Relaxed surfaces of K2UPbO6 (Fm-3m)

Miller indices refer to the conventional cell with roughly a = 8.4 Å. A slab's termination, or an adsorbate's site, needn't be the most stable one. Unless it was free, the lattice is the bulk crystal's, which may come from another functional.

A (100) slab (6 K, 18 O, 3 Pb and 3 U atoms), relaxed in r2SCAN:
30
Lattice="5.9983 0 0 0 5.9983 0 0 0 28.2842" pbc="T T F"
O 2.999 2.999 7.944
K 2.999 0 7.959
O 1.522 1.451 9.835
O 4.476 1.451 9.835
U 2.999 2.999 9.817
O 1.522 4.547 9.835
O 4.476 4.547 9.835
Pb 0 0 9.996
K 0 2.999 11.946
O 2.999 2.999 11.862
K 2.999 0 11.986
O 0 0 12.12
U 0 0 14.142
O 1.474 1.474 14.142
O 4.524 1.474 14.142
Pb 2.999 2.999 14.142
O 1.474 4.524 14.142
O 4.524 4.524 14.142
O 0 0 16.164
K 2.999 0 16.298
K 0 2.999 16.338
O 2.999 2.999 16.423
Pb 0 0 18.288
O 1.522 1.451 18.449
O 4.476 1.451 18.449
O 1.522 4.547 18.449
O 4.476 4.547 18.449
U 2.999 2.999 18.468
K 2.999 0 20.325
O 2.999 2.999 20.34

A (100) slab (6 K, 18 O, 3 Pb and 3 U atoms), relaxed in r2SCAN with the first 10 atoms held:
30
Lattice="5.9983 0 0 0 5.9983 0 0 0 26.2147" pbc="T T F"
Pb 0 0 12.021
O 1.536 1.536 12.021
O 4.462 1.536 12.021
U 2.999 2.999 12.021
O 1.536 4.462 12.021
O 4.462 4.462 12.021
K 2.999 0 14.142
K 0 2.999 14.142
O 2.999 2.999 14.091
O 0 0 14.193
O 1.393 1.393 7.7
O 4.605 1.393 7.7
O 1.393 4.605 7.7
O 4.605 4.605 7.7
U 0 0 7.773
Pb 2.999 2.999 7.769
O 0 0 9.849
K 2.999 0 9.948
K 0 2.999 9.948
O 2.999 2.999 9.914
O 1.467 1.467 16.208
O 4.531 1.467 16.208
O 1.467 4.531 16.208
O 4.531 4.531 16.208
U 0 0 16.259
Pb 2.999 2.999 16.328
O 0 0 18.205
K 2.999 0 18.302
K 0 2.999 18.302
O 2.999 2.999 18.399

A (210) slab (12 K, 36 O, 6 Pb and 6 U atoms), relaxed in r2SCAN with the first 30 atoms held:
60
Lattice="8.4828 0 0 -4.2414 9.4841 0 0 0 27.8206" pbc="T T F"
Pb 0 3.794 11.528
O 2.172 3.794 11.528
U 4.241 3.794 11.528
O 6.311 3.794 11.528
O 4.241 8.559 11.482
O 0 8.513 11.574
K 2.121 0.948 12.476
K 6.362 0.948 12.476
O 4.241 5.645 12.453
O 0 5.736 12.499
O 4.241 2.868 13.379
O -2.069 7.587 13.425
U 0 7.587 13.425
O 2.069 7.587 13.425
Pb 4.241 7.587 13.425
O 0 2.822 13.47
O 0 0.046 14.396
K -2.121 4.742 14.373
K 2.121 4.742 14.373
O 0 9.438 14.35
U 0 1.897 15.321
O 2.069 1.897 15.321
Pb 4.241 1.897 15.321
O 6.413 1.897 15.321
O 0 6.662 15.276
O 4.241 6.616 15.367
O 0 3.748 16.247
O 4.241 3.839 16.293
K -2.121 8.536 16.27
K 2.121 8.536 16.27
O 0 1.111 8.045
K 1.949 2.976 8.808
K 6.534 2.976 8.808
O 4.241 7.681 8.909
O -1.952 9.305 9.32
O 1.952 9.305 9.32
O 0 4.623 9.643
U 4.241 9.429 9.556
Pb 4.241 0.009 9.721
O 4.241 4.614 9.786
K -2.185 6.497 10.446
K 2.185 6.497 10.446
O 4.241 1.932 10.468
O 0 1.668 10.605
Pb 0 5.746 17.142
O 4.241 0.9 17.233
U 4.241 5.712 17.224
O 0 1.078 17.251
O -2.036 5.62 17.291
O 2.036 5.62 17.291
O 4.241 7.631 17.954
K 2.319 2.876 18.156
K 6.164 2.876 18.156
O 0 7.704 18.267
O 4.241 4.808 18.846
Pb 4.241 9.399 19.103
U 0 9.47 19.132
O -2.015 9.417 19.273
O 2.015 9.417 19.273
O 4.241 1.661 19.913

A (110) slab (8 K, 24 O, 4 Pb and 4 U atoms), relaxed in r2SCAN:
40
Lattice="5.9983 0 0 0 8.4828 0 0 0 27.4841" pbc="T T F"
O 1.449 0 7.941
O 4.549 0 7.941
O 0 2.315 8.915
O 0 6.168 8.915
U 0 0 9.122
K 2.999 1.895 9.059
K 2.999 6.588 9.059
Pb 0 4.241 9.387
O 1.431 0 10.682
O 4.568 0 10.682
O 1.579 4.241 10.766
O 4.42 4.241 10.766
Pb 2.999 0 12.183
K 0 2.069 12.267
O 2.999 2.19 12.265
U 2.999 4.241 12.279
O 2.999 6.293 12.265
K 0 6.414 12.267
O 1.521 4.241 13.727
O 4.477 4.241 13.727
O 1.478 0 13.757
O 4.521 0 13.757
U 0 0 15.205
O 0 2.052 15.219
K 2.999 2.172 15.217
K 2.999 6.311 15.217
O 0 6.431 15.219
Pb 0 4.241 15.301
O 1.42 0 16.718
O 4.578 0 16.718
O 1.568 4.241 16.802
O 4.43 4.241 16.802
Pb 2.999 0 18.097
K 0 2.347 18.425
U 2.999 4.241 18.362
K 0 6.136 18.425
O 2.999 1.927 18.569
O 2.999 6.556 18.569
O 1.55 4.241 19.543
O 4.448 4.241 19.543

A (111) slab (12 K, 36 O, 6 Pb and 6 U atoms), relaxed in r2SCAN:
60
Lattice="5.9983 0 0 0 10.3893 0 0 0 30.2527" pbc="T T F"
Pb 0 3.491 7.698
O 0 1.735 8.978
O 1.507 4.342 8.993
O 4.492 4.342 8.993
K 2.999 1.632 9.113
K 0 7.003 9.131
O 2.999 6.782 9.207
O 1.502 9.709 9.297
O 4.496 9.709 9.297
U 0 0.026 10.215
U 2.999 5.173 10.198
O 2.999 3.473 11.332
O 1.43 0.906 11.419
O 4.568 0.906 11.419
K 0 3.48 11.402
K 2.999 8.625 11.359
O 1.51 5.984 11.469
O 4.488 5.984 11.469
O 0 8.673 11.454
Pb 2.999 1.74 12.686
Pb 0 6.913 12.686
O 1.474 2.671 13.894
O 4.524 2.671 13.894
K 2.999 5.21 13.877
K 0 10.377 13.873
O 2.999 10.363 13.906
O 0 5.18 14.025
O 1.542 7.809 13.955
O 4.456 7.809 13.955
U 0 3.463 15.126
U 2.999 8.658 15.126
O 0 1.746 16.227
O 2.999 6.953 16.347
O 1.542 9.507 16.298
O 4.456 9.507 16.298
K 2.999 1.717 16.376
O 1.474 4.255 16.358
O 4.524 4.255 16.358
K 0 6.938 16.379
Pb 0 0.013 17.567
Pb 2.999 5.187 17.566
O 1.51 0.942 18.783
O 4.488 0.942 18.783
O 1.43 6.02 18.834
O 4.568 6.02 18.834
O 0 8.642 18.798
K 0 3.447 18.851
O 2.999 3.454 18.921
K 2.999 8.69 18.894
U 0 6.901 20.038
U 2.999 1.753 20.054
O 2.999 0.144 21.045
O 1.502 7.607 20.956
O 4.496 7.607 20.956
K 2.999 5.295 21.14
K 0 10.313 21.121
O 1.507 2.584 21.26
O 4.492 2.584 21.26
O 0 5.191 21.275
Pb 0 3.435 22.555

A (111) slab (12 K, 36 O, 6 Pb and 6 U atoms), relaxed in r2SCAN:
60
Lattice="5.9983 0 0 0 10.3893 0 0 0 30.2527" pbc="T T F"
Pb 0 3.49 7.695
O 0 1.748 8.981
O 1.508 4.34 8.993
O 4.49 4.34 8.993
K 2.999 1.588 9.084
K 0 7.048 9.1
O 2.999 6.77 9.189
O 1.436 9.644 9.228
O 4.562 9.644 9.228
U 0 0.031 10.221
U 2.999 5.173 10.195
O 2.999 3.489 11.339
K 2.999 8.63 11.327
O 1.448 0.907 11.41
O 4.55 0.907 11.41
K 0 3.49 11.396
O 1.512 5.991 11.465
O 4.486 5.991 11.465
O 0 8.692 11.491
Pb 2.999 1.74 12.689
Pb 0 6.917 12.684
O 1.474 2.66 13.9
O 4.525 2.66 13.9
K 2.999 5.213 13.872
O 2.999 10.35 13.895
K 0 10.372 13.881
O 0 5.168 14.01
O 1.541 7.792 13.967
O 4.458 7.792 13.967
U 0 3.463 15.126
U 2.999 8.658 15.126
O 0 1.758 16.243
O 1.541 9.523 16.285
O 4.458 9.523 16.285
K 2.999 1.713 16.381
O 1.474 4.266 16.352
O 4.525 4.266 16.352
K 0 6.943 16.372
O 2.999 6.966 16.358
Pb 0 0.009 17.568
Pb 2.999 5.186 17.564
O 1.512 0.935 18.788
O 4.486 0.935 18.788
O 1.448 6.019 18.843
O 4.55 6.019 18.843
O 0 8.623 18.761
K 0 3.436 18.857
O 2.999 3.437 18.914
K 2.999 8.685 18.926
U 0 6.896 20.032
U 2.999 1.753 20.058
O 1.436 7.671 21.024
O 4.562 7.671 21.024
O 2.999 0.156 21.063
K 2.999 5.338 21.169
K 0 10.267 21.153
O 1.508 2.586 21.26
O 4.49 2.586 21.26
O 0 5.178 21.272
Pb 0 3.436 22.557
